Relaxed structures: I-42d AgAlTe2(101) on I41/amd BaCu2O2(101)

3 cells of AgAlTe2(101) on 4 of BaCu2O2(101), with [010] along [1-1-1]; the film is strained by +2.1% and −0.5% in the plane and −0.9% along its normal. The learned potential PET-MAD placed the film on the substrate, for up to three pairs of terminations. DFT then relaxed up to 6 Å on each side of the interface, with the rest of the substrate held and the rest of the film rigid, and the same atoms of each slab alone.

The interface (24 Ag, 24 Al, 32 Ba, 64 Cu, 64 O and 48 Te atoms), relaxed in r2SCAN+rVV10:
256
Lattice="2.8463 5.7651 0 -17.0781 11.5303 0 0 0 56" pbc="T T F"
Ba -2.497 4.84 7.363
Ba -11.037 10.606 7.363
Ba -5.908 10.607 7.44
Ba -14.447 16.372 7.44
O -5.976 4.91 7.532
O -14.515 10.675 7.532
O -0.032 4.947 7.617
O -8.571 10.713 7.617
Cu -2.839 8.911 7.925
Cu -11.378 14.676 7.925
O -2.842 2.944 9
O -5.692 8.65 9.046
O -11.381 8.709 9
O -14.231 14.415 9.046
Cu -4.308 7.459 9.192
Cu -1.363 7.513 9.163
Cu -12.847 13.224 9.192
Cu -9.902 13.278 9.163
Cu -1.475 1.778 9.287
Cu -10.014 7.543 9.287
Cu -7.075 7.49 9.294
Cu -15.614 13.255 9.294
Cu 0.001 4.838 9.396
Cu -5.755 5.098 9.351
Cu -8.538 10.604 9.396
Cu -14.294 10.863 9.351
O -0.03 0.699 9.531
O -2.808 6.431 9.462
O -8.569 6.464 9.531
O -11.348 12.196 9.462
Ba -2.864 4.479 11.166
O -5.652 4.62 11.158
O 0.012 4.586 11.214
Ba -11.403 10.244 11.166
Ba -5.673 10.247 11.183
O -14.191 10.385 11.158
O -8.527 10.351 11.214
Ba -14.212 16.012 11.183
Cu -5.68 6.303 11.823
Cu 0.007 6.287 11.848
Cu -14.219 12.068 11.823
Cu -8.532 12.052 11.848
Ba 0 2.324 12.425
Ba -8.539 8.089 12.425
Ba -2.846 8.089 12.425
Ba -11.385 13.854 12.425
O -2.846 2.234 12.477
O -11.385 7.999 12.477
O -5.693 7.999 12.477
O -14.232 13.764 12.477
O 0 0.054 13.714
O -8.539 5.819 13.714
O -2.846 5.819 13.714
O -11.385 11.584 13.714
Cu -2.846 1.937 14.282
Cu -7.116 4.819 14.282
Cu -4.269 4.819 14.282
Cu -1.423 4.819 14.282
Cu 1.423 4.819 14.282
Cu -11.385 7.702 14.282
Cu -5.693 7.702 14.282
Cu -15.655 10.584 14.282
Cu -12.808 10.584 14.282
Cu -9.962 10.584 14.282
Cu -7.116 10.584 14.282
Cu -14.232 13.467 14.282
O 0 3.819 14.849
O -8.539 9.584 14.849
O -2.846 9.584 14.849
O -11.385 15.35 14.849
Ba 0 1.549 16.138
Ba -8.539 7.314 16.138
Ba -2.846 7.314 16.138
O -5.693 7.404 16.087
O 0 7.404 16.087
Ba -11.385 13.079 16.138
O -14.232 13.17 16.087
O -8.539 13.17 16.087
Cu -2.846 3.342 16.757
Cu -11.385 9.107 16.757
Cu -5.693 9.107 16.757
Cu -14.232 14.872 16.757
O -2.846 5.044 17.427
Ba -5.693 5.135 17.376
Ba 0 5.135 17.376
O -11.385 10.809 17.427
O -5.693 10.809 17.427
Ba -14.232 10.9 17.376
Ba -8.539 10.9 17.376
O -14.232 16.575 17.427
O 0 2.864 18.665
O -8.539 8.63 18.665
O -2.846 8.63 18.665
O -11.385 14.395 18.665
Cu -1.423 1.865 19.232
Cu -2.846 4.747 19.232
Cu -9.962 7.63 19.232
Cu -7.116 7.63 19.232
Cu -4.269 7.63 19.232
Cu -1.423 7.63 19.232
Cu -11.385 10.512 19.232
Cu -5.693 10.512 19.232
Cu -15.655 13.395 19.232
Cu -12.808 13.395 19.232
Cu -9.962 13.395 19.232
Cu -14.232 16.277 19.232
O -5.693 6.63 19.8
O 0 6.63 19.8
O -14.232 12.395 19.8
O -8.539 12.395 19.8
O -2.808 4.443 21.026
O -5.663 10.219 21.012
O -14.206 16.007 21.045
Ba 0 4.298 21.126
Ba -14.235 10.068 21.124
O -11.455 10.354 21.05
Ba -5.693 4.429 21.153
Ba -8.53 10.242 21.163
Cu -8.542 6.202 21.48
Cu -2.84 6.156 21.633
Cu -0.007 0.342 21.88
Cu -11.395 11.977 21.885
O -8.585 7.91 22.061
Ba -2.884 2.139 22.231
O -2.847 7.873 22.217
Ba -11.355 8.047 22.328
Ba -5.695 7.988 22.275
Ba -14.222 13.642 22.308
O -0.028 2.003 22.645
O -11.398 13.614 22.701
O -0.07 5.677 23.676
Cu -8.385 7.43 23.804
O -8.484 11.747 23.836
O -5.564 5.933 23.862
Cu -3.001 7.85 24.029
O -14.274 11.608 23.997
Cu -1.457 4.583 24.134
Cu 1.431 4.742 24.119
Cu -7.023 10.689 24.124
Cu -9.972 10.762 24.218
Cu -4.208 4.782 24.253
Cu -7.026 4.905 24.285
Cu -12.829 16.242 24.302
O -5.626 9.563 24.394
Cu -12.828 10.579 24.406
O -14.268 15.131 24.421
Cu -0.247 1.807 24.462
O -2.879 3.544 24.497
O -11.332 9.574 24.511
Cu -11.08 13.32 24.509
O -8.189 7.146 25.535
Ba -0.548 7.205 25.804
O -3.089 7.755 25.838
Ba -10.536 7.652 26.03
Ba -14.616 13.241 26.027
Cu -5.578 3.812 26.121
Ba -5.808 7.691 26.074
Cu -11.524 15.143 26.164
O -0.354 1.687 26.325
O -10.602 13.416 26.359
Te -8.933 10.396 27.568
Te -13.359 16.055 27.727
Te -4.078 4.838 27.841
Al -0.441 1.086 27.915
Al -10.47 12.549 27.855
Te -7.893 6.523 28.909
Te -12.778 12.1 28.917
Te -0.008 6.43 29.051
Al -4.155 2.861 29.596
Al -5.389 6.282 29.617
Al -9.2 8.763 29.588
Al -13.726 14.392 29.695
Te -11.753 8.028 29.838
Te 0.771 2.319 29.968
Te -3.952 8.41 30.062
Ag -12.866 10.249 31.04
Ag -5.557 10.551 31.028
Ag -0.535 4.476 31.053
Te -3.175 4.055 31.728
Te -8.087 9.804 31.727
Te -12.675 15.565 31.76
Ag -4.381 6.602 32.157
Ag -9.107 12.411 32.244
Ag -16.671 12.32 32.282
Te -6.937 5.868 33.151
Te 0.653 5.868 33.151
Te -11.681 11.633 33.151
Al -3.308 2.398 33.76
Al -8.052 8.163 33.76
Al -12.796 13.928 33.76
Te -10.567 7.727 34.434
Te -2.977 7.727 34.434
Te -15.311 13.492 34.434
Al 0.516 4.153 35.136
Al -11.818 9.918 35.136
Al -4.227 9.918 35.136
Te -1.981 3.542 35.726
Te -6.724 9.308 35.726
Te -11.468 15.073 35.726
Ag -3.234 5.896 36.52
Ag -15.568 11.661 36.52
Ag -7.977 11.661 36.52
Te -5.848 5.204 37.212
Te 1.742 5.204 37.212
Te -10.592 10.969 37.212
Ag -2.24 1.872 37.944
Ag -6.984 7.638 37.944
Ag -11.728 13.403 37.944
Te -9.617 7.121 38.71
Te -2.027 7.121 38.71
Te -14.361 12.886 38.71
Al 1.602 3.651 39.319
Al -10.732 9.416 39.319
Al -3.142 9.416 39.319
Te -0.912 3.214 39.994
Te -13.246 8.979 39.994
Te -5.656 8.979 39.994
Al -2.163 5.405 40.695
Al -14.497 11.171 40.695
Al -6.907 11.171 40.695
Te -4.66 4.795 41.285
Te -9.404 10.56 41.285
Te -14.148 16.325 41.285
Ag -1.169 1.383 42.079
Ag -5.913 7.149 42.079
Ag -10.657 12.914 42.079
Te -8.528 6.457 42.771
Te -0.937 6.457 42.771
Te -13.272 12.222 42.771
Ag -9.664 8.89 43.503
Ag -2.074 8.89 43.503
Ag -14.408 14.655 43.503
Te 0.06 2.592 44.282
Te -12.274 8.357 44.282
Te -4.683 8.357 44.282
Al -1.041 4.891 44.869
Al -13.375 10.656 44.869
Al -5.784 10.656 44.869
Te -3.574 4.477 45.543
Te -8.318 10.242 45.543
Te -13.062 16.007 45.543
Al -0.029 0.935 46.34
Al -4.773 6.7 46.34
Al -9.517 12.466 46.34
Te -7.386 6.262 46.753
Te 0.205 6.262 46.753
Te -12.13 12.027 46.753
Ag -9.339 8.29 47.186
Ag -1.749 8.29 47.186
Ag -14.083 14.055 47.186
Ag 0.505 3.9 47.867
Ag -11.829 9.665 47.867
Ag -4.239 9.665 47.867
Te -3.781 7.217 48.667
Te -16.115 12.982 48.667
Te -8.525 12.982 48.667

The strained slab of I-42d AgAlTe2(101) alone (24 Ag, 24 Al and 48 Te atoms), relaxed in r2SCAN+rVV10:
96
Lattice="2.8463 5.7651 0 -17.0781 11.5303 0 0 0 34.56" pbc="T T F"
Te -4.18 4.663 6.774
Te -8.924 10.427 6.773
Te -13.666 16.193 6.773
Te -7.975 6.436 7.766
Te -0.383 6.438 7.767
Te -12.718 12.201 7.766
Al -0.668 0.719 8.025
Al -5.413 6.485 8.026
Al -10.156 12.249 8.025
Al -9.085 8.649 8.647
Al -1.495 8.649 8.648
Al -13.828 14.414 8.647
Te 0.677 2.469 9.338
Te -11.657 8.235 9.338
Te -4.068 8.234 9.339
Ag -0.686 4.834 10.041
Ag -13.02 10.599 10.041
Ag -5.43 10.599 10.041
Te -3.229 3.97 10.782
Te -7.973 9.735 10.782
Te -12.717 15.5 10.782
Ag -4.355 6.432 11.457
Ag -16.689 12.197 11.457
Ag -9.099 12.197 11.457
Te -6.973 5.892 12.272
Te 0.618 5.892 12.272
Te -11.717 11.657 12.272
Al -3.344 2.422 12.88
Al -8.088 8.187 12.88
Al -12.832 13.952 12.88
Te -10.602 7.751 13.555
Te -3.012 7.75 13.555
Te -15.346 13.516 13.555
Al 0.481 4.177 14.257
Al -11.853 9.942 14.257
Al -4.263 9.942 14.257
Te -2.016 3.566 14.847
Te -6.76 9.332 14.847
Te -11.504 15.097 14.847
Ag -3.269 5.92 15.64
Ag -15.603 11.685 15.64
Ag -8.013 11.685 15.64
Te -5.883 5.228 16.332
Te 1.707 5.228 16.332
Te -10.627 10.993 16.332
Ag -2.276 1.896 17.064
Ag -7.02 7.662 17.064
Ag -11.764 13.427 17.064
Te -9.652 7.145 17.831
Te -2.062 7.145 17.831
Te -14.396 12.91 17.831
Al 1.567 3.675 18.439
Al -10.767 9.44 18.439
Al -3.177 9.44 18.439
Te -0.948 3.238 19.114
Te -13.282 9.003 19.114
Te -5.692 9.003 19.114
Al -2.199 5.429 19.816
Al -14.533 11.194 19.816
Al -6.943 11.194 19.816
Te -4.696 4.819 20.406
Te -9.44 10.584 20.406
Te -14.184 16.349 20.406
Ag -1.205 1.407 21.199
Ag -5.949 7.172 21.199
Ag -10.693 12.938 21.199
Te -8.563 6.481 21.891
Te -0.973 6.481 21.891
Te -13.307 12.246 21.891
Ag -9.699 8.914 22.623
Ag -2.109 8.914 22.623
Ag -14.443 14.679 22.623
Te 0.025 2.616 23.402
Te -12.309 8.381 23.402
Te -4.719 8.381 23.402
Al -1.076 4.915 23.99
Al -13.41 10.68 23.99
Al -5.82 10.68 23.99
Te -3.609 4.501 24.663
Te -8.353 10.266 24.663
Te -13.097 16.031 24.663
Al -0.065 0.959 25.46
Al -4.809 6.724 25.46
Al -9.552 12.49 25.46
Te -7.421 6.286 25.874
Te 0.169 6.286 25.874
Te -12.165 12.051 25.874
Ag -9.374 8.314 26.306
Ag -1.784 8.314 26.306
Ag -14.118 14.079 26.306
Ag 0.47 3.924 26.987
Ag -11.864 9.689 26.987
Ag -4.274 9.689 26.987
Te -3.817 7.241 27.787
Te -16.151 13.006 27.787
Te -8.561 13.006 27.787

The interface (24 Ag, 24 Al, 32 Ba, 64 Cu, 64 O and 48 Te atoms), relaxed in r2SCAN+rVV10:
256
Lattice="2.8463 5.7651 0 -17.0781 11.5303 0 0 0 56" pbc="T T F"
Ba -2.497 4.84 7.53
Ba -11.037 10.606 7.53
Ba -5.908 10.607 7.607
Ba -14.447 16.372 7.607
O -5.976 4.91 7.7
O -14.515 10.675 7.7
O -0.032 4.947 7.784
O -8.571 10.713 7.784
Cu -2.839 8.911 8.092
Cu -11.378 14.676 8.092
O -2.842 2.944 9.168
O -5.692 8.65 9.213
O -11.381 8.709 9.168
O -14.231 14.415 9.213
Cu -1.363 7.513 9.33
Cu -9.902 13.278 9.33
Cu -4.308 7.459 9.359
Cu -12.847 13.224 9.359
Cu -1.475 1.778 9.454
Cu -5.755 5.098 9.518
Cu -10.014 7.543 9.454
Cu -7.075 7.49 9.461
Cu -14.294 10.863 9.518
Cu -15.614 13.255 9.461
Cu 0.001 4.838 9.564
O -2.808 6.431 9.629
Cu -8.538 10.604 9.564
O -11.348 12.196 9.629
O -0.03 0.699 9.698
O -8.569 6.464 9.698
Ba -2.864 4.479 11.333
O -5.652 4.62 11.325
Ba -11.403 10.244 11.333
Ba -5.673 10.247 11.35
O -14.191 10.385 11.325
Ba -14.212 16.012 11.35
O 0.012 4.586 11.381
O -8.527 10.351 11.381
Cu -5.68 6.303 11.99
Cu 0.007 6.287 12.015
Cu -14.219 12.068 11.99
Cu -8.532 12.052 12.015
O -2.846 2.234 12.644
Ba 0 2.324 12.593
O -11.385 7.999 12.644
O -5.693 7.999 12.644
Ba -8.539 8.089 12.593
Ba -2.846 8.089 12.593
O -14.232 13.764 12.644
Ba -11.385 13.854 12.593
O 0 0.054 13.882
O -8.539 5.819 13.882
O -2.846 5.819 13.882
O -11.385 11.584 13.882
Cu -2.846 1.937 14.449
Cu -7.116 4.819 14.449
Cu -4.269 4.819 14.449
Cu -1.423 4.819 14.449
Cu 1.423 4.819 14.449
Cu -11.385 7.702 14.449
Cu -5.693 7.702 14.449
Cu -15.655 10.584 14.449
Cu -12.808 10.584 14.449
Cu -9.962 10.584 14.449
Cu -7.116 10.584 14.449
Cu -14.232 13.467 14.449
O 0 3.819 15.017
O -8.539 9.584 15.017
O -2.846 9.584 15.017
O -11.385 15.35 15.017
Ba 0 1.549 16.305
Ba -8.539 7.314 16.305
Ba -2.846 7.314 16.305
O -5.693 7.404 16.254
O 0 7.404 16.254
Ba -11.385 13.079 16.305
O -14.232 13.17 16.254
O -8.539 13.17 16.254
Cu -2.846 3.342 16.924
Cu -11.385 9.107 16.924
Cu -5.693 9.107 16.924
Cu -14.232 14.872 16.924
Ba -5.693 5.135 17.543
Ba 0 5.135 17.543
Ba -14.232 10.9 17.543
Ba -8.539 10.9 17.543
O -2.846 5.044 17.594
O -11.385 10.809 17.594
O -5.693 10.809 17.594
O -14.232 16.575 17.594
O 0 2.864 18.832
O -8.539 8.63 18.832
O -2.846 8.63 18.832
O -11.385 14.395 18.832
Cu -1.423 1.865 19.4
Cu -2.846 4.747 19.4
Cu -9.962 7.63 19.4
Cu -7.116 7.63 19.4
Cu -4.269 7.63 19.4
Cu -1.423 7.63 19.4
Cu -11.385 10.512 19.4
Cu -5.693 10.512 19.4
Cu -15.655 13.395 19.4
Cu -12.808 13.395 19.4
Cu -9.962 13.395 19.4
Cu -14.232 16.277 19.4
O -5.693 6.63 19.967
O 0 6.63 19.967
O -14.232 12.395 19.967
O -8.539 12.395 19.967
O -2.827 4.442 21.193
O -5.672 10.229 21.197
O -11.401 10.293 21.207
O -14.22 16 21.208
Ba 0.016 4.314 21.271
Ba -5.694 4.393 21.287
Ba -14.258 10.115 21.269
Ba -8.516 10.184 21.298
Cu -2.858 6.149 21.809
Cu -8.533 6.187 21.779
Cu -11.381 11.975 21.892
Cu -0.016 0.37 21.958
Ba -2.879 2.124 22.387
O -8.54 7.878 22.44
O -2.879 7.856 22.418
Ba -11.35 8.041 22.516
Ba -5.701 7.953 22.479
Ba -14.225 13.637 22.51
O -0.041 2.065 22.63
O -11.42 13.657 22.579
O -0.051 5.704 23.882
O -8.364 11.7 23.945
O -5.64 5.825 24.017
Cu -8.417 7.445 24.21
Cu -2.919 7.701 24.232
O -14.31 11.638 24.225
Cu -1.454 4.628 24.342
Cu 1.407 4.693 24.312
Cu -4.235 4.722 24.382
Cu -6.983 10.593 24.358
Cu -9.869 10.779 24.36
Cu -11.151 13.569 24.389
Cu -0.172 2.129 24.459
Cu -4.151 10.477 24.536
Cu -12.837 16.221 24.49
O -2.867 3.534 24.613
Cu -12.813 10.68 24.604
O -14.279 15.11 24.609
O -11.286 9.697 24.72
O -5.627 9.421 24.755
O -8.281 7.194 25.978
Ba -0.246 7.179 26.041
O -2.967 7.575 26.031
O -10.58 13.578 26.119
O -0.231 2.11 26.304
Ba -5.665 7.363 26.293
Ba -10.829 7.769 26.332
Cu -2.566 9.377 26.337
Ba -14.722 13.264 26.311
Cu -11.601 15.058 26.52
Ag -11.168 11.464 26.639
Ag -5.778 10.914 26.801
Ag -1.165 3.932 27.047
Te -8.423 10.151 27.704
Te -3.705 4.622 27.894
Te -13.356 16.111 27.889
Ag -0.336 1.344 28.533
Ag -9.667 12.117 29.179
Te -7.634 6.324 29.322
Te -12.421 12.151 29.256
Te -0.031 6.336 29.367
Ag -4.911 6.274 29.764
Al -3.809 2.984 29.921
Al -8.557 8.776 29.88
Al -13.289 14.598 29.942
Te -11.104 8.301 30.548
Te -15.849 14.002 30.556
Te -3.479 8.375 30.652
Al -0.029 4.621 31.349
Al -12.413 10.469 31.292
Al -4.86 10.462 31.364
Te -7.329 9.832 31.949
Te -2.531 4.079 31.95
Te -12.016 15.618 31.986
Ag -3.819 6.438 32.703
Ag -16.153 12.204 32.703
Ag -8.563 12.204 32.703
Te -6.434 5.747 33.395
Te 1.157 5.747 33.395
Te -11.178 11.512 33.395
Ag -2.826 2.415 34.127
Ag -7.57 8.18 34.127
Ag -12.314 13.945 34.127
Te -10.203 7.663 34.894
Te -2.612 7.663 34.894
Te -14.947 13.428 34.894
Al 1.016 4.193 35.502
Al -11.318 9.958 35.502
Al -3.727 9.958 35.502
Te -1.498 3.756 36.177
Te -13.832 9.522 36.177
Te -6.242 9.522 36.177
Al -2.749 5.948 36.878
Al -15.083 11.713 36.878
Al -7.493 11.713 36.878
Te -5.246 5.338 37.468
Te 2.344 5.338 37.468
Te -9.99 11.103 37.468
Ag -1.755 1.926 38.262
Ag -6.499 7.691 38.262
Ag -11.243 13.456 38.262
Te -9.113 6.999 38.954
Te -1.523 6.999 38.954
Te -13.857 12.764 38.954
Ag -10.25 9.432 39.686
Ag -2.659 9.432 39.686
Ag -14.994 15.198 39.686
Te -0.548 3.151 40.453
Te -12.882 8.916 40.453
Te -5.292 8.916 40.453
Al -1.663 5.446 41.061
Al -13.997 11.211 41.061
Al -6.407 11.211 41.061
Te -4.178 5.009 41.736
Te -8.922 10.774 41.736
Te -13.666 16.539 41.736
Al -0.685 1.435 42.437
Al -5.429 7.2 42.437
Al -10.172 12.966 42.437
Te -7.926 6.59 43.028
Te -0.335 6.59 43.028
Te -12.67 12.355 43.028
Ag -4.457 3.164 43.855
Ag -9.201 8.93 43.855
Ag -13.945 14.695 43.855
Te 0.501 2.492 44.515
Te -11.833 8.257 44.515
Te -4.243 8.257 44.515
Ag -0.421 5.009 45.333
Ag -12.755 10.774 45.333
Ag -5.165 10.774 45.333
Te -3.125 4.474 45.934
Te -7.869 10.239 45.934
Te -12.613 16.004 45.934
Al 0.35 0.956 46.651
Al -4.394 6.721 46.651
Al -9.138 12.486 46.651
Al -8.43 8.104 47.251
Al -0.839 8.104 47.251
Al -13.174 13.869 47.251
Te -6.797 6.149 47.57
Te 0.794 6.149 47.57
Te -11.54 11.915 47.57
Te -10.626 7.915 48.504
Te -3.036 7.915 48.504
Te -15.37 13.68 48.504

The strained slab of I-42d AgAlTe2(101) alone (24 Ag, 24 Al and 48 Te atoms), relaxed in r2SCAN+rVV10:
96
Lattice="2.8463 5.7651 0 -17.0781 11.5303 0 0 0 34.56" pbc="T T F"
Te -4.058 4.149 6.782
Te -8.802 9.915 6.782
Te -13.545 15.68 6.782
Ag -1.857 5.351 7.538
Ag -14.191 11.116 7.538
Ag -6.601 11.116 7.538
Ag 0.224 0.628 8.259
Ag -4.52 6.393 8.259
Ag -9.264 12.158 8.259
Te -7.364 6.505 8.666
Te 0.227 6.505 8.666
Te -12.108 12.271 8.666
Al -3.865 3.053 9.108
Al -8.609 8.818 9.108
Al -13.353 14.583 9.108
Te 1.23 2.548 9.906
Te -11.104 8.313 9.906
Te -3.514 8.313 9.906
Al -0.085 4.731 10.591
Al -12.419 10.497 10.591
Al -4.829 10.497 10.591
Te -2.582 4.127 11.169
Te -7.325 9.892 11.169
Te -12.069 15.657 11.169
Ag -3.838 6.473 11.977
Ag -16.172 12.238 11.977
Ag -8.582 12.238 11.977
Te -6.452 5.781 12.669
Te 1.138 5.781 12.669
Te -11.196 11.546 12.669
Ag -2.845 2.449 13.401
Ag -7.588 8.214 13.401
Ag -12.332 13.979 13.401
Te -10.221 7.697 14.167
Te -2.631 7.697 14.167
Te -14.965 13.463 14.167
Al 0.998 4.227 14.776
Al -11.336 9.992 14.776
Al -3.746 9.992 14.776
Te -1.517 3.791 15.451
Te -13.851 9.556 15.451
Te -6.261 9.556 15.451
Al -2.767 5.982 16.152
Al -15.101 11.747 16.152
Al -7.511 11.747 16.152
Te -5.264 5.372 16.742
Te 2.326 5.372 16.742
Te -10.008 11.137 16.742
Ag -1.774 1.96 17.536
Ag -6.518 7.725 17.536
Ag -11.261 13.49 17.536
Te -9.132 7.033 18.228
Te -1.542 7.033 18.228
Te -13.876 12.798 18.228
Ag -10.268 9.467 18.96
Ag -2.678 9.467 18.96
Ag -15.012 15.232 18.96
Te -0.567 3.185 19.727
Te -12.901 8.95 19.727
Te -5.311 8.95 19.727
Al -1.682 5.48 20.335
Al -14.016 11.245 20.335
Al -6.426 11.245 20.335
Te -4.196 5.043 21.01
Te -8.94 10.808 21.01
Te -13.684 16.573 21.01
Al -0.703 1.469 21.711
Al -5.447 7.235 21.711
Al -10.191 13 21.711
Te -7.944 6.624 22.302
Te -0.354 6.624 22.302
Te -12.688 12.389 22.302
Ag -4.476 3.199 23.129
Ag -9.219 8.964 23.129
Ag -13.963 14.729 23.129
Te 0.482 2.526 23.789
Te -11.852 8.291 23.789
Te -4.261 8.291 23.789
Ag -0.439 5.043 24.607
Ag -12.774 10.808 24.607
Ag -5.183 10.808 24.607
Te -3.144 4.508 25.208
Te -7.888 10.273 25.208
Te -12.632 16.038 25.208
Al 0.332 0.99 25.925
Al -4.412 6.755 25.925
Al -9.156 12.52 25.925
Al -8.448 8.138 26.525
Al -0.858 8.138 26.525
Al -13.192 13.903 26.525
Te -6.815 6.184 26.844
Te 0.775 6.184 26.844
Te -11.559 11.949 26.844
Te -10.644 7.949 27.778
Te -3.054 7.949 27.778
Te -15.388 13.714 27.778
